Relaxed point defects in K4ZnSe3 (P21/m)

Each is one defect in a periodic cell, named by the atoms that it adds and removes. Nearby atoms may have rearranged, and its site needn't be the most stable one. Unless it was free, the lattice is the bulk crystal's, which may come from another functional.

One Zn vacancy (K32Se24Zn7), relaxed in r2SCAN+rVV10:
63
Lattice="8.7535 -9.373 -0.0643 0 18.746 0 -10.5546 9.373 12.8951" pbc="T T T"
Se 2.102 8.238 0.626
Se 2.102 12.852 0.626
Se 2.125 -1.175 0.821
Se 2.125 3.518 0.821
K 4.316 1.172 1.475
K 4.381 10.545 1.538
K 4.368 -3.503 1.631
K 4.368 5.846 1.631
K 0.029 5.87 1.709
K 0.029 15.22 1.709
K 0.007 1.172 1.773
K 0.086 10.545 1.817
Zn 2.285 8.191 2.98
Zn 2.285 12.898 2.98
Zn 2.254 -1.139 3.17
Zn 2.254 3.482 3.17
Se 4.423 8.199 4.047
Se 4.423 12.89 4.047
Se 4.392 -1.104 4.224
Se 4.392 3.447 4.224
Se 0.294 8.18 4.286
Se 0.294 12.91 4.286
Se 0.255 3.513 4.476
Se 0.255 17.576 4.476
K -2.052 5.95 5.049
K -2.052 15.14 5.049
K -2.038 19.918 4.994
K -1.973 10.545 5.066
K 2.427 5.858 5.418
K 2.334 10.545 5.392
K 2.427 15.231 5.418
K 2.345 1.172 5.585
K -4.072 3.521 7.399
K -4.072 17.568 7.399
K 0.351 8.207 7.779
K -4.082 8.506 7.805
K -4.082 12.583 7.805
K 0.351 12.882 7.779
K 0.208 -1.281 7.87
K 0.208 3.624 7.87
Se -1.67 10.545 8.277
Se -1.939 1.172 8.454
Se -2.038 5.882 8.515
Se -2.038 15.207 8.515
Se -6.155 5.838 8.701
Se -6.155 15.251 8.701
Se -6.049 19.918 8.687
Se -6.458 10.545 9.196
Zn -4.039 5.865 9.8
Zn -4.039 15.225 9.8
Zn -3.935 19.918 9.763
K -1.924 8.389 10.9
Se -4.734 10.545 10.9
K -1.924 12.701 10.9
K -1.83 3.549 11.201
K -6.445 7.882 11.233
K -6.445 13.207 11.233
K -1.83 17.54 11.201
K -6.156 17.619 11.205
K -6.156 22.217 11.205
Se -3.898 19.918 12.121
Se -3.966 5.951 12.152
Se -3.966 15.138 12.152
